Relaxed crystal structures

ZrPdGe (P-62m), relaxed in r2SCAN:
{"group": "P-62m", "cell": {"a": 6.797, "c": 3.87}, "sites": [["Zr", "3g", 0.5889, 0, 0.5], ["Pd", "3f", 0.2575, 0, 0], ["Ge", "2c", "1/3", "2/3", 0], ["Ge", "1b", 0, 0, 0.5]]}

TiPdGe (P21/m), relaxed in r2SCAN:
{"group": "P2_1/m", "cell": {"a": 6.518, "b": 3.809, "c": 11.243, "beta": 90.22}, "sites": [["Ti", "2e", 0.5363, 0.25, 0.1198], ["Ti", "2e", 0.0336, 0.25, 0.2095], ["Ti", "2e", 0.6616, 0.25, 0.4184], ["Pd", "2e", 0.8575, 0.75, 0.041], ["Pd", "2e", 0.3747, 0.75, 0.294], ["Pd", "2e", 0.9972, 0.75, 0.4084], ["Ge", "2e", 0.2559, 0.75, 0.0858], ["Ge", "2e", 0.7405, 0.75, 0.2488], ["Ge", "2e", 0.2583, 0.25, 0.4203]]}

TiPtSi (P-62m), relaxed in r2SCAN:
{"group": "P-62m", "cell": {"a": 6.381, "c": 3.779}, "sites": [["Ti", "3g", 0.5851, 0, 0.5], ["Pt", "3f", 0.2604, 0, 0], ["Si", "2c", "1/3", "2/3", 0], ["Si", "1b", 0, 0, 0.5]]}

TiPtSi (Pnma), no spin, relaxed in r2SCAN:
{"group": "Pnma", "cell": {"a": 6.353, "b": 3.792, "c": 7.346}, "sites": [["Ti", "4c", 0.0268, 0.25, 0.174], ["Pt", "4c", 0.1478, 0.25, 0.5656], ["Si", "4c", 0.2579, 0.25, 0.8763]]}
